Relaxed crystal structures

TlMnCl3 (Pnma), relaxed in r2SCAN+U:
{"group": "Pnma", "cell": {"a": 9.002, "b": 3.84, "c": 14.754}, "sites": [["Tl", "4c", 0.0575, 0.25, 0.1764], ["Mn", "4c", 0.3368, 0.25, 0.9456], ["Cl", "4c", 0.2242, 0.25, 0.7943], ["Cl", "4c", 0.324, 0.25, 0.5031], ["Cl", "4c", 0.4786, 0.25, 0.0985]]}

NaMnCl4 (R-3), relaxed in r2SCAN+U:
{"group": "R-3", "cell": {"a": 14.145, "c": 7.93}, "sites": [["Na", "9d", 0.5, 0, 0.5], ["Mn", "9e", 0.5, 0, 0], ["Cl", "18f", 0.7866, 0.8419, 0.1363], ["Cl", "18f", 0.7852, 0.0128, 0.4091]]}

AgMnCl4 (R-3), relaxed in r2SCAN+U:
{"group": "R-3", "cell": {"a": 13.996, "c": 7.819}, "sites": [["Ag", "9d", 0.5, 0, 0.5], ["Mn", "9e", 0.5, 0, 0], ["Cl", "18f", 0.7893, 0.8338, 0.1391], ["Cl", "18f", 0.7907, 0.0207, 0.3991]]}
